Relaxed structures from a DFT study of the intrinsic stacking fault on (111) in a random diamond-cubic Si0.833Sn0.167 alloy

They can include metastable forms and reference structures, such as a clean host or a free molecule. Learned potentials proposed many of the starting structures, and made any amorphous part.

The alloy (Si120Sn24), relaxed in r2SCAN:
144
Lattice="11.9294 -6.8875 0 0 13.7749 0 0 -2.2958 19.5161" pbc="T T T"
Si 2.003 1.123 0.21
Si 3.783 11.554 0.263
Si 10.002 -5.815 0.411
Si 5.883 1.016 0.438
Si 10.006 1.223 0.437
Si 0.067 4.641 0.402
Si 11.919 4.559 0.384
Si 8.126 4.691 0.406
Si 1.947 8.063 0.409
Sn 8.086 -2.214 0.534
Si 3.833 4.647 0.458
Sn 5.983 7.856 0.508
Si 9.766 -5.836 2.785
Sn 4.019 -2.372 2.834
Sn 2.092 1.092 2.768
Si 5.899 1.063 2.786
Si 10.112 1.111 2.793
Si 11.836 4.523 2.769
Si 3.982 4.672 2.835
Si 0.027 4.788 2.801
Si 7.96 4.789 2.773
Si 2.007 8.038 2.822
Si 8.027 -2.287 3.062
Si 5.961 8 3.055
Sn 7.991 2.335 3.445
Sn 11.774 -4.508 3.628
Si 1.829 -1.301 3.587
Si 4.143 2.404 3.615
Si 2.005 5.811 3.647
Si 0.049 9.179 3.639
Si 7.912 -4.609 3.69
Si 6.1 -1.119 3.748
Si 10 -1.087 3.696
Si 5.96 5.738 3.687
Si 9.934 5.726 3.655
Si 3.969 9.009 3.73
Si 7.938 -4.638 6.04
Si 11.927 2.295 6.045
Si 4.136 2.453 5.957
Si 1.983 5.959 6.031
Si 6.166 -1.289 6.092
Sn 1.824 -1.222 6.123
Si 10.019 -1.146 6.1
Si 9.876 5.725 6.057
Si 5.927 5.757 6.083
Si 4 9.144 6.101
Si 11.757 -4.616 6.178
Sn 7.956 2.263 6.185
Si 7.913 6.865 6.737
Si 9.844 -3.434 6.776
Si 5.99 -3.525 6.872
Sn 4.155 0.066 6.86
Si 11.923 0.083 6.862
Sn 1.985 3.52 6.859
Si 10.06 3.506 6.927
Si 3.989 6.921 6.908
Si 1.996 10.115 6.916
Si 11.686 -6.826 6.95
Si 8.037 -0.178 7.001
Si 5.912 3.575 6.995
Si 0.031 7.126 9.234
Sn 9.776 -3.454 9.332
Si 5.906 -3.432 9.285
Si 0.01 0.101 9.285
Si 9.846 3.35 9.29
Sn 7.908 6.809 9.316
Si 3.951 6.886 9.322
Si 2.106 10.218 9.26
Si 4.032 -0.002 9.396
Si 7.92 -0.017 9.383
Si 2.226 3.432 9.411
Si 5.936 3.405 9.365
Si 2.051 1.137 9.938
Si 3.96 -2.299 9.956
Si 9.922 1.128 10.121
Sn 0.13 4.737 10.108
Si 10.022 -5.834 10.247
Si 7.722 -2.218 10.228
Si 5.954 1.157 10.183
Si 7.916 4.382 10.182
Si 4.106 4.646 10.167
Si 2.019 8.045 10.164
Si 5.823 8.113 10.177
Sn 0.022 11.428 10.159
Sn 1.953 1.011 12.486
Si 4.188 4.745 12.535
Si 9.902 -5.93 12.602
Sn 3.934 -2.354 12.552
Si 7.796 -2.2 12.601
Si 11.886 -2.033 12.638
Si 6.001 1.235 12.606
Si 9.922 1.165 12.557
Si 7.966 4.517 12.587
Si 1.96 8.017 12.601
Si 5.962 8.027 12.584
Si 11.855 4.431 12.733
Sn 2.04 3.621 13.319
Si 7.898 6.787 13.318
Si 11.809 -7.097 13.353
Si 6.033 -3.528 13.409
Sn 9.916 -3.449 13.416
Si 7.947 0.075 13.366
Si 9.876 3.376 13.439
Si 6.005 3.494 13.425
Si 3.975 6.942 13.402
Si 4.124 0.051 13.482
Si 11.885 0.13 13.46
Si 1.856 10.215 13.516
Si 7.808 6.787 15.719
Si 5.85 -3.526 15.759
Si 7.963 0.195 15.757
Si 5.978 3.481 15.847
Si 3.916 6.875 15.818
Sn 0.145 -0.15 15.888
Si 4.086 -0.04 15.867
Si 11.888 0.091 15.881
Si 9.921 3.402 15.852
Si 1.972 10.234 15.912
Si 10.012 -3.311 15.979
Sn 2.034 3.483 16.033
Si 5.888 7.99 16.416
Si 5.991 1.206 16.544
Si 3.956 -2.346 16.59
Si 7.968 4.561 16.606
Sn 7.852 -2.188 16.706
Si 9.914 1.187 16.693
Si 11.915 4.344 16.748
Si 1.973 7.989 16.686
Sn 9.834 -5.732 16.763
Si 11.864 -2.129 16.776
Si 2.203 1.06 16.807
Si 4.136 4.701 16.753
Si 3.947 -2.305 18.968
Si 8.123 4.555 18.983
Sn 5.87 8.079 18.951
Si 11.901 -2.248 19.13
Sn 5.977 1.184 19.133
Si 9.984 1.163 19.11
Si 3.833 4.547 19.106
Si 1.911 8.009 19.079
Si 0.022 11.399 19.12
Si 1.995 1.123 19.157
Si 10.115 -5.833 19.298
Si 7.984 -2.095 19.265

The alloy (Si120Sn24), relaxed in r2SCAN:
144
Lattice="11.9294 -6.8875 0 0 13.7749 0 1.9882 1.1479 19.5217" pbc="T T T"
Si 2.008 1.129 0.203
Si 3.774 11.556 0.259
Si 5.886 1.019 0.447
Si 10.005 1.217 0.44
Si 0.07 4.635 0.418
Si 11.918 4.556 0.363
Si 8.116 4.68 0.4
Si 9.999 7.958 0.387
Si 1.948 8.066 0.409
Sn 8.094 -2.221 0.535
Si 3.834 4.644 0.477
Sn 5.968 7.865 0.495
Si 11.958 -2.102 2.813
Sn 2.096 1.101 2.756
Si 5.902 1.068 2.791
Si 10.11 1.107 2.797
Si 11.837 4.519 2.755
Si 7.958 4.782 2.769
Si 9.762 7.937 2.761
Si 2.008 8.04 2.826
Sn 4.012 11.402 2.831
Si 3.983 4.672 2.851
Si 5.954 8.001 3.046
Si 8.025 -2.29 3.062
Sn 7.996 2.334 3.46
Sn 11.77 -4.515 3.611
Si 11.977 2.29 3.648
Si 4.146 2.404 3.622
Si 9.937 5.727 3.636
Si 1.823 12.485 3.567
Si 6.095 -1.115 3.74
Si 9.998 -1.088 3.699
Si 5.964 5.741 3.689
Si 2.005 5.815 3.659
Si 3.968 9.01 3.737
Si 7.911 9.164 3.677
Si 4.139 2.453 5.963
Si 9.886 5.729 6.041
Si 1.982 5.959 6.047
Si 7.94 9.138 6.028
Si 6.156 -1.279 6.084
Si 10.014 -1.148 6.1
Si 11.926 2.289 6.065
Si 5.936 5.761 6.085
Si 4.001 9.147 6.109
Sn 1.816 12.575 6.097
Si 11.749 -4.62 6.154
Sn 7.965 2.262 6.201
Si 7.93 6.867 6.725
Si 9.845 -3.436 6.764
Sn 1.972 3.507 6.836
Sn 4.141 0.067 6.872
Si 11.914 0.065 6.891
Si 10.063 3.519 6.938
Si 3.997 6.918 6.918
Si 1.996 10.145 6.892
Si 5.996 10.261 6.858
Si 8.03 -0.188 7.005
Si 5.918 3.576 6.995
Si 11.683 6.959 6.953
Si 2.105 10.267 9.226
Sn 9.794 -3.461 9.318
Si 11.941 0.209 9.274
Si 9.842 3.378 9.305
Sn 7.945 6.818 9.299
Si 3.963 6.88 9.335
Si 11.934 7.006 9.294
Si 5.931 10.356 9.265
Si 4.017 -0.007 9.413
Si 7.91 -0.036 9.387
Si 2.202 3.398 9.379
Si 5.935 3.398 9.363
Si 2.037 1.126 9.996
Si 3.982 11.471 9.964
Si 9.887 1.147 10.105
Si 4.071 4.593 10.139
Si 2.014 8.092 10.071
Si 5.871 8.13 10.124
Si 7.754 -2.241 10.25
Sn 12.069 -2.197 10.178
Si 5.947 1.143 10.18
Si 7.898 4.408 10.191
Sn 11.954 4.578 10.177
Si 10.036 7.955 10.291
Si 1.935 8.195 12.442
Si 9.772 1.241 12.518
Si 4.02 4.48 12.497
Si 6.144 8.108 12.495
Si 7.967 -2.297 12.633
Sn 1.951 1.077 12.572
Si 5.992 1.173 12.598
Si 7.91 4.592 12.598
Sn 3.993 11.439 12.568
Si 11.918 -2.401 12.729
Si 9.934 7.973 12.667
Si 11.841 4.567 12.757
Si 7.918 0.01 13.339
Si 2.033 3.514 13.312
Sn 4.008 6.933 13.255
Si 9.931 -3.517 13.39
Sn 11.867 0.054 13.431
Si 5.971 3.427 13.41
Si 9.847 3.465 13.392
Si 7.956 6.874 13.376
Si 4.112 0.056 13.515
Si 11.799 6.792 13.542
Si 6.103 10.246 13.463
Si 1.844 10.313 13.5
Si 7.828 -0.057 15.718
Si 9.796 -3.534 15.769
Si 6.035 3.401 15.83
Si 9.919 3.618 15.774
Si 7.951 6.908 15.818
Si 5.929 10.289 15.85
Si 3.999 -0.075 15.905
Sn 2.168 3.313 15.857
Si 11.909 6.853 15.915
Si 1.94 10.373 15.905
Si 12.002 0.16 15.991
Sn 4 6.926 15.99
Si 7.874 -2.315 16.419
Si 7.947 4.639 16.527
Si 5.956 1.112 16.61
Si 9.935 7.999 16.623
Sn 11.847 -2.279 16.749
Si 1.998 0.916 16.729
Sn 9.828 1.245 16.724
Si 11.891 4.613 16.696
Si 3.966 11.429 16.651
Si 4.192 4.521 16.824
Si 6.113 8.114 16.754
Si 1.927 8.187 16.818
Sn 7.857 -2.232 18.953
Si 5.945 1.145 18.983
Si 10.093 7.992 18.993
Sn 7.95 4.625 19.123
Si 11.966 4.598 19.11
Si 5.811 7.975 19.11
Si 3.898 11.453 19.056
Si 2.02 14.85 19.108
Si 3.99 4.575 19.171
Si 1.965 8.073 19.161
Si 12.114 -2.387 19.288
Si 9.969 1.343 19.28

The alloy (Si120Sn24), relaxed in r2SCAN:
144
Lattice="11.9294 -6.8875 0 0 13.7749 0 -1.9882 1.1479 19.5178" pbc="T T T"
Si 2 1.127 0.199
Si 3.777 11.55 0.253
Si 5.89 1.013 0.437
Si 10.007 1.229 0.445
Si 0.068 4.642 0.424
Si 8.128 4.679 0.411
Si 9.999 7.963 0.405
Si 1.944 8.062 0.416
Si -0.015 11.448 0.377
Sn 8.087 -2.217 0.532
Si 3.829 4.635 0.466
Sn 5.98 7.859 0.489
Sn 2.096 1.098 2.755
Si 5.906 1.059 2.784
Si 10.108 1.116 2.805
Si 3.982 4.665 2.84
Si 0.027 4.789 2.816
Si 7.964 4.781 2.776
Si 9.763 7.944 2.773
Si 2.006 8.037 2.827
Si -0.094 11.41 2.765
Sn 4.015 11.398 2.827
Si 5.958 8 3.041
Si 8.023 -2.286 3.063
Sn 7.987 2.334 3.476
Sn -0.155 2.375 3.618
Si 4.15 2.398 3.612
Si 9.935 5.736 3.644
Si 0.049 9.179 3.65
Si 1.826 12.482 3.57
Si 9.996 -1.083 3.703
Si 5.963 5.739 3.677
Si 2.006 5.812 3.653
Si 3.968 9.007 3.734
Si 7.907 9.167 3.679
Si 6.09 -1.119 3.751
Si 4.148 2.449 5.953
Si 9.881 5.744 6.042
Si 1.986 5.959 6.035
Si 7.936 9.139 6.027
Si 6.147 -1.286 6.101
Si 10.015 -1.144 6.107
Si 5.933 5.761 6.072
Si 3.998 9.141 6.109
Si -0.001 9.179 6.061
Sn 1.819 12.564 6.102
Si -0.169 2.271 6.163
Sn 7.949 2.27 6.222
Si 7.918 6.872 6.728
Si 9.848 -3.438 6.755
Sn 1.994 3.51 6.828
Sn 4.134 0.071 6.886
Si 10.065 3.532 6.91
Si 4 6.91 6.906
Si -0.001 6.957 6.887
Si 1.994 10.135 6.911
Si 5.99 10.246 6.87
Si 8.024 -0.188 7.01
Si 5.898 3.593 7.017
Si -0.237 13.845 6.953
Sn 9.798 -3.474 9.303
Si 0.011 0.113 9.293
Si 9.851 3.395 9.261
Sn 7.919 6.816 9.307
Si 3.968 6.867 9.318
Si 0.048 7.101 9.269
Si 2.108 10.253 9.252
Si 5.919 10.327 9.28
Si 4.002 0.005 9.43
Si 7.906 -0.029 9.39
Si 2.239 3.408 9.369
Si 5.912 3.431 9.397
Si 2.022 1.156 10.017
Si 9.91 1.169 10.03
Si 3.982 11.474 9.959
Sn 0.162 4.674 10.115
Si 2.067 8.072 10.107
Si 7.751 -2.258 10.219
Si 5.934 1.17 10.165
Si 7.913 4.4 10.18
Si 4.05 4.637 10.231
Si 5.835 8.096 10.181
Sn 0.021 11.46 10.191
Si 10.028 7.93 10.266
Si 9.915 1.339 12.403
Si 2.125 8.09 12.501
Si 7.974 -2.476 12.575
Sn 1.898 1.167 12.598
Si 5.881 1.301 12.562
Si 0 4.457 12.649
Si 7.937 4.579 12.582
Si 3.963 4.695 12.637
Si 9.915 7.905 12.633
Si 5.983 7.972 12.588
Sn 3.999 11.437 12.556
Si -0.071 11.437 12.78
Si 9.975 -3.588 13.25
Sn -0.014 6.918 13.27
Sn 7.96 0.004 13.388
Si 4.061 0.094 13.415
Si 5.94 3.547 13.379
Si 9.864 3.463 13.442
Si 7.928 6.831 13.379
Si 4.005 6.956 13.423
Si 6.087 10.167 13.427
Si 2.003 3.586 13.497
Si 1.863 10.246 13.474
Si -0.141 13.667 13.556
Sn 10.089 -3.593 15.82
Si 3.869 -0.052 15.759
Si 5.962 3.638 15.764
Si 7.942 6.848 15.815
Si 3.986 6.93 15.849
Si 5.846 10.224 15.784
Si 2.072 3.426 15.88
Si 9.883 3.487 15.872
Si 1.925 10.291 15.863
Si -0.026 13.691 15.939
Si 8.038 0.138 15.959
Sn 0.027 6.946 16.002
Si 3.9 11.444 16.395
Si 3.992 4.655 16.546
Si 1.967 1.111 16.599
Si 5.988 7.988 16.616
Sn 5.88 1.257 16.711
Si 7.925 4.63 16.671
Si 9.916 7.804 16.741
Si -0.034 11.423 16.678
Sn 7.875 -2.279 16.763
Si 9.871 1.303 16.805
Si 0.187 4.523 16.806
Si 2.138 8.124 16.774
Sn 3.881 11.532 18.935
Si 1.959 1.141 18.973
Si 6.136 7.983 18.99
Sn 3.986 4.627 19.135
Si 7.996 4.608 19.097
Si 1.834 7.976 19.12
Si 9.955 7.963 19.116
Si -0.088 11.45 19.073
Si 9.91 1.191 19.154
Si -0.005 4.573 19.157
Si 8.137 -2.383 19.298
Si 6.005 1.348 19.269

The alloy (Si120Sn24), relaxed in r2SCAN:
144
Lattice="11.9294 -6.8875 0 0 13.7749 0 1.9882 1.1479 19.5135" pbc="T T T"
Si 2.025 1.157 0.227
Si 3.771 11.574 0.297
Si 5.908 1.009 0.449
Si 10.028 1.226 0.436
Si 11.93 4.581 0.363
Si 0.086 4.655 0.422
Si 8.113 4.661 0.427
Si 9.999 7.955 0.396
Si 1.952 8.072 0.417
Sn 8.081 -2.215 0.542
Si 3.827 4.638 0.473
Sn 5.922 7.822 0.478
Si 11.967 -2.093 2.816
Sn 2.103 1.117 2.777
Si 5.919 1.059 2.796
Si 10.126 1.108 2.793
Si 11.841 4.535 2.758
Si 3.98 4.668 2.848
Si 7.958 4.769 2.793
Si 9.764 7.931 2.768
Si 2.011 8.04 2.829
Sn 4.012 11.41 2.866
Si 5.935 7.985 3.031
Si 8.024 -2.286 3.069
Sn 8.009 2.321 3.475
Sn 11.767 -4.508 3.623
Si 11.984 2.298 3.642
Si 4.162 2.403 3.621
Si 1.821 12.499 3.587
Si 10.003 -1.085 3.702
Si 5.957 5.732 3.692
Si 9.934 5.728 3.652
Si 2.008 5.816 3.666
Si 3.964 9.006 3.744
Si 7.896 9.155 3.655
Si 6.102 -1.117 3.768
Si 4.156 2.449 5.96
Si 7.924 9.131 6.008
Si 6.166 -1.286 6.115
Si 10.02 -1.145 6.105
Si 11.929 2.296 6.055
Si 9.882 5.739 6.057
Si 5.929 5.756 6.086
Si 1.985 5.957 6.051
Si 3.995 9.137 6.114
Sn 1.815 12.58 6.118
Si 11.753 -4.609 6.171
Sn 7.978 2.255 6.215
Si 9.828 -3.437 6.748
Si 7.912 6.871 6.73
Sn 1.996 3.507 6.843
Sn 4.15 0.069 6.879
Si 11.925 0.077 6.892
Si 10.075 3.527 6.936
Si 3.993 6.909 6.93
Si 1.994 10.142 6.895
Si 5.985 10.242 6.865
Si 8.046 -0.189 7.033
Si 5.931 3.573 6.998
Si 11.685 6.97 6.971
Si 2.097 10.26 9.229
Sn 9.756 -3.46 9.297
Si 11.965 0.221 9.28
Si 9.866 3.39 9.297
Sn 7.898 6.824 9.307
Si 3.953 6.861 9.349
Si 11.933 7.023 9.314
Si 5.898 10.326 9.273
Si 4.032 -0.001 9.418
Si 7.933 -0.032 9.42
Si 2.238 3.403 9.39
Si 5.961 3.397 9.364
Si 2.057 1.137 10.004
Si 3.964 11.475 9.956
Sn 12.059 -2.215 10.083
Si 9.929 1.171 10.117
Si 2.036 8.093 10.112
Si 7.708 -2.256 10.232
Si 5.969 1.145 10.18
Si 7.925 4.414 10.182
Si 4.112 4.586 10.176
Sn 11.965 4.595 10.184
Si 5.812 8.102 10.183
Si 9.991 7.959 10.255
Si 9.966 1.339 12.511
Si 4.194 4.521 12.531
Si 1.969 8.177 12.49
Sn 3.936 11.438 12.543
Si 7.753 -2.39 12.582
Si 11.882 -2.415 12.597
Sn 2.008 1.142 12.566
Si 6.054 1.172 12.575
Si 7.971 4.587 12.572
Si 5.904 7.975 12.573
Si 9.835 7.985 12.599
Si 11.88 4.626 12.755
Si 11.758 -4.62 13.278
Sn 9.856 -1.102 13.338
Si 7.973 2.351 13.346
Sn 2.055 5.726 13.252
Si 5.989 -1.063 13.418
Si 11.952 2.36 13.396
Si 6.031 5.73 13.36
Si 9.894 5.732 13.422
Si 7.844 9.11 13.372
Si 4.152 2.332 13.451
Si 3.97 9.036 13.455
Si 1.868 12.56 13.574
Si 7.818 2.381 15.726
Sn 11.907 -4.817 15.812
Si 5.91 -1.128 15.796
Si 12.058 2.411 15.806
Si 9.901 5.672 15.825
Si 5.998 5.755 15.785
Si 7.855 9.099 15.796
Si 9.727 -1.178 15.895
Si 4.051 2.275 15.871
Si 4.015 9.222 15.85
Si 2.02 12.578 15.938
Sn 2.162 5.873 15.967
Si 7.813 -2.375 16.447
Si 7.92 4.596 16.511
Si 5.996 1.128 16.595
Si 5.898 7.997 16.634
Si 3.999 11.468 16.642
Si 2.156 1.037 16.708
Sn 9.913 1.254 16.696
Si 4.191 4.519 16.74
Si 11.923 4.637 16.684
Si 9.749 7.88 16.66
Sn 11.824 -2.283 16.823
Si 2.059 8.294 16.751
Sn 7.829 -2.257 18.987
Si 5.95 1.155 18.986
Si 5.755 7.943 19.044
Si 10.073 7.964 19.014
Si 2.048 1.112 19.107
Si 3.993 4.59 19.128
Sn 7.943 4.612 19.118
Si 11.979 4.612 19.113
Si 1.987 8.097 19.122
Si 3.912 11.466 19.063
Si 12.121 -2.379 19.349
Si 10.001 1.349 19.264

The alloy (Si120Sn24), relaxed in r2SCAN:
144
Lattice="11.9294 -6.8875 0 0 13.7749 0 -1.9882 1.1479 19.5141" pbc="T T T"
Si 1.986 1.15 0.191
Si 3.774 11.566 0.276
Si 10.031 1.213 0.412
Si 3.815 4.65 0.447
Si 8.138 4.675 0.429
Si 9.977 7.969 0.422
Si 1.92 8.09 0.441
Si -0.021 11.47 0.383
Sn 8.096 -2.229 0.527
Si 5.918 0.987 0.46
Si 0.032 4.663 0.467
Sn 5.958 7.848 0.473
Sn 2.092 1.107 2.748
Si 5.927 1.048 2.802
Si 10.127 1.105 2.777
Si 3.979 4.668 2.829
Si 0.006 4.801 2.845
Si 7.97 4.782 2.792
Si 9.755 7.947 2.789
Si 1.992 8.048 2.844
Si -0.093 11.425 2.773
Sn 4.015 11.402 2.848
Si 5.946 7.992 3.029
Si 8.029 -2.292 3.061
Sn 8.014 2.327 3.461
Sn -0.157 2.379 3.628
Si 4.158 2.395 3.601
Si 1.829 12.495 3.583
Si 9.987 -1.075 3.718
Si 5.959 5.735 3.682
Si 9.938 5.74 3.664
Si 2.002 5.815 3.658
Si 3.966 9.004 3.738
Si 0.043 9.188 3.652
Si 7.894 9.161 3.676
Si 6.104 -1.127 3.766
Si 4.155 2.443 5.945
Si 1.984 5.957 6.041
Si 7.924 9.132 6.023
Si 6.165 -1.292 6.116
Si 10.012 -1.143 6.113
Si 9.882 5.742 6.063
Si 5.93 5.757 6.081
Si 3.998 9.138 6.112
Si -0.005 9.184 6.059
Sn 1.824 12.58 6.119
Si -0.172 2.276 6.174
Sn 7.978 2.254 6.203
Si 9.83 -3.439 6.746
Si 7.912 6.87 6.738
Sn 2 3.507 6.835
Sn 4.155 0.07 6.895
Si 10.069 3.527 6.932
Si 3.991 6.91 6.922
Si -0.007 6.963 6.884
Si 1.993 10.141 6.897
Si 5.986 10.241 6.88
Si 8.039 -0.188 7.033
Si 5.927 3.571 6.989
Si -0.242 13.854 6.97
Si 2.097 10.257 9.234
Sn 9.76 -3.472 9.291
Si 0.005 0.125 9.309
Si 9.862 3.383 9.286
Sn 7.906 6.82 9.317
Si 3.952 6.865 9.341
Si 0.036 7.105 9.267
Si 5.905 10.327 9.29
Si 4.036 0.003 9.443
Si 7.935 -0.035 9.416
Si 2.242 3.407 9.381
Si 5.959 3.399 9.363
Si 2.047 1.143 9.997
Si 3.966 11.47 9.966
Si 9.932 1.164 10.101
Sn 0.129 4.67 10.06
Si 2.029 8.087 10.113
Si 7.73 -2.257 10.239
Si 5.987 1.152 10.195
Si 7.93 4.406 10.182
Si 4.111 4.598 10.172
Si 5.816 8.095 10.184
Sn 0.025 11.47 10.18
Si 10.006 7.954 10.263
Si 9.975 1.329 12.489
Si 4.191 4.535 12.527
Si 1.95 8.154 12.492
Si 7.792 -2.392 12.593
Sn 1.969 1.158 12.554
Si 6.092 1.179 12.595
Si -0.061 4.473 12.568
Si 7.988 4.576 12.573
Si 5.913 7.957 12.572
Si 9.849 7.984 12.61
Sn 3.94 11.419 12.552
Si -0.076 11.492 12.751
Si -0.191 2.301 13.336
Sn 2.029 5.708 13.271
Si 6.019 -1.075 13.387
Sn 9.883 -1.085 13.385
Si 4.144 2.327 13.377
Si 8.031 2.356 13.385
Si 6.057 5.709 13.361
Si 9.887 5.734 13.447
Si 3.958 8.993 13.44
Si 7.858 9.102 13.355
Si 0.002 9.228 13.415
Si 1.84 12.562 13.511
Si 5.865 -1.208 15.734
Si 3.932 2.351 15.749
Si 8.126 2.374 15.789
Si 6.03 5.69 15.787
Si 7.893 8.977 15.758
Si 3.96 9.132 15.834
Si 0.021 9.247 15.843
Sn -0.098 2.293 15.905
Si 9.915 5.692 15.862
Si 1.951 12.6 15.859
Si 10.002 -0.989 15.961
Sn 2.02 5.821 15.999
Si 3.939 11.428 16.399
Si 2.096 1.093 16.62
Si 4.13 4.529 16.599
Si 5.927 7.954 16.594
Sn 7.954 -2.377 16.691
Sn 6.014 1.179 16.666
Si 10.018 1.253 16.695
Si 7.984 4.585 16.662
Si 9.76 7.879 16.714
Si -0.035 11.498 16.66
Si -0.116 4.707 16.841
Si 1.962 8.246 16.755
Sn 3.876 -2.239 18.946
Si 1.973 1.16 18.996
Si 6.126 7.971 18.983
Si 9.942 1.185 19.096
Si 8.008 4.6 19.099
Si 1.777 8.01 19.115
Si 9.925 7.988 19.111
Si -0.095 11.479 19.077
Si 6.033 1.327 19.241
Si -0.067 4.617 19.2
Sn 4.002 4.598 19.182
Si 8.139 -2.394 19.266

The alloy (Si120Sn24), relaxed in r2SCAN:
144
Lattice="11.9294 -6.8875 0 0 13.7749 0 0 -2.2958 19.5186" pbc="T T T"
Si 2 1.164 0.182
Si 3.791 -2.19 0.31
Si 9.991 -5.806 0.413
Si 5.901 1.004 0.437
Si 10.007 1.223 0.433
Si 0.063 4.628 0.423
Si 11.912 4.616 0.407
Si 8.123 4.684 0.427
Si 1.952 8.072 0.398
Sn 8.084 -2.236 0.538
Si 3.831 4.623 0.478
Sn 5.968 7.845 0.472
Sn 2.092 1.119 2.742
Si 9.76 -5.833 2.784
Si 5.916 1.058 2.787
Si 10.112 1.112 2.788
Si 11.834 4.554 2.787
Si 3.979 4.657 2.85
Si 0.025 4.775 2.816
Si 7.958 4.785 2.792
Si 2.01 8.041 2.815
Sn 4.026 -2.361 2.872
Si 5.949 7.994 3.028
Si 8.029 -2.295 3.067
Sn 8 2.333 3.468
Sn 11.77 -4.516 3.64
Si 1.831 -1.266 3.587
Si 4.154 2.394 3.613
Si 2.002 5.812 3.649
Si 0.049 9.19 3.629
Si 7.898 -4.617 3.679
Si 10.001 -1.085 3.696
Si 5.955 5.739 3.689
Si 9.928 5.741 3.67
Si 3.968 9.006 3.734
Si 6.112 -1.114 3.768
Si 7.925 -4.645 6.028
Si 4.151 2.444 5.952
Si 1.981 5.955 6.035
Si -0.001 9.185 6.041
Si 6.169 -1.286 6.116
Sn 1.823 -1.19 6.121
Si 10.018 -1.147 6.099
Si 9.877 5.743 6.071
Si 5.928 5.759 6.087
Si 4 9.136 6.109
Si 11.754 -4.615 6.184
Sn 7.975 2.26 6.208
Si 9.83 -3.44 6.755
Sn 1.996 3.505 6.839
Si 7.91 6.869 6.753
Si 5.986 -3.532 6.879
Sn 4.156 0.07 6.888
Si 11.922 0.078 6.872
Si 10.074 3.524 6.93
Si 3.987 6.907 6.923
Si 1.995 10.139 6.885
Si 11.687 -6.812 6.981
Si 8.047 -0.186 7.023
Si 5.923 3.571 6.991
Si 2.099 10.251 9.222
Sn 9.757 -3.469 9.303
Si 5.902 -3.448 9.293
Si 0.006 0.122 9.323
Si 9.867 3.383 9.291
Sn 7.902 6.818 9.334
Si 3.945 6.859 9.343
Si 0.031 7.11 9.253
Si 4.037 0.002 9.428
Si 7.935 -0.029 9.406
Si 2.235 3.4 9.386
Si 5.954 3.395 9.358
Si 3.96 -2.299 9.955
Si 2.054 1.135 10.006
Si 9.929 1.163 10.102
Sn 0.128 4.683 10.055
Si 2.021 8.084 10.108
Si 7.722 -2.242 10.236
Si 5.981 1.15 10.185
Si 7.923 4.396 10.181
Si 4.105 4.589 10.171
Si 5.805 8.092 10.19
Sn 0.039 11.463 10.186
Si 10.006 -5.82 10.276
Sn 3.926 -2.333 12.538
Si 9.966 1.322 12.494
Si 4.185 4.521 12.524
Si 1.936 8.156 12.487
Si 9.85 -5.789 12.624
Si 7.776 -2.366 12.588
Si 11.879 -2.4 12.561
Sn 1.994 1.143 12.567
Si 6.073 1.175 12.583
Si 7.976 4.552 12.569
Si 5.895 7.959 12.58
Si 11.881 4.597 12.759
Si 7.846 -4.644 13.317
Si 11.766 -4.581 13.296
Sn 2.043 5.713 13.28
Si 5.99 -1.064 13.402
Sn 9.884 -1.09 13.394
Si 4.151 2.328 13.421
Si 8.01 2.327 13.389
Si 11.919 2.33 13.427
Si 6.041 5.691 13.361
Si 9.893 5.703 13.4
Si 3.932 9.029 13.415
Si 1.854 -1.213 13.575
Si 7.772 -4.67 15.699
Si 5.818 -1.045 15.762
Si 4.071 2.295 15.826
Si 7.984 2.255 15.803
Sn 0.083 2.363 15.837
Si 9.924 5.511 15.778
Si 6.004 5.662 15.789
Si 3.916 9.206 15.795
Si 1.967 -1.17 15.942
Si 11.926 2.315 15.862
Si 10.011 -1.006 15.974
Sn 2.076 5.82 16.01
Si 5.853 7.971 16.403
Si 6 1.164 16.53
Si 3.969 -2.298 16.579
Si 7.962 4.504 16.592
Sn 9.8 -5.896 16.718
Sn 7.883 -2.267 16.686
Si 2.173 1.111 16.702
Si 9.958 1.23 16.722
Si 4.133 4.484 16.729
Si 11.911 4.557 16.669
Si 11.86 -2.166 16.826
Si 1.974 8.249 16.759
Si 3.949 -2.286 18.975
Si 8.125 4.534 18.983
Sn 5.85 8.089 18.951
Si 1.99 1.166 19.103
Sn 5.977 1.173 19.133
Si 10.001 1.186 19.141
Si 3.82 4.492 19.099
Si 1.905 8.077 19.138
Si 0.013 11.455 19.089
Si 11.905 -2.273 19.174
Si 10.114 -5.837 19.273
Si 7.996 -2.127 19.259
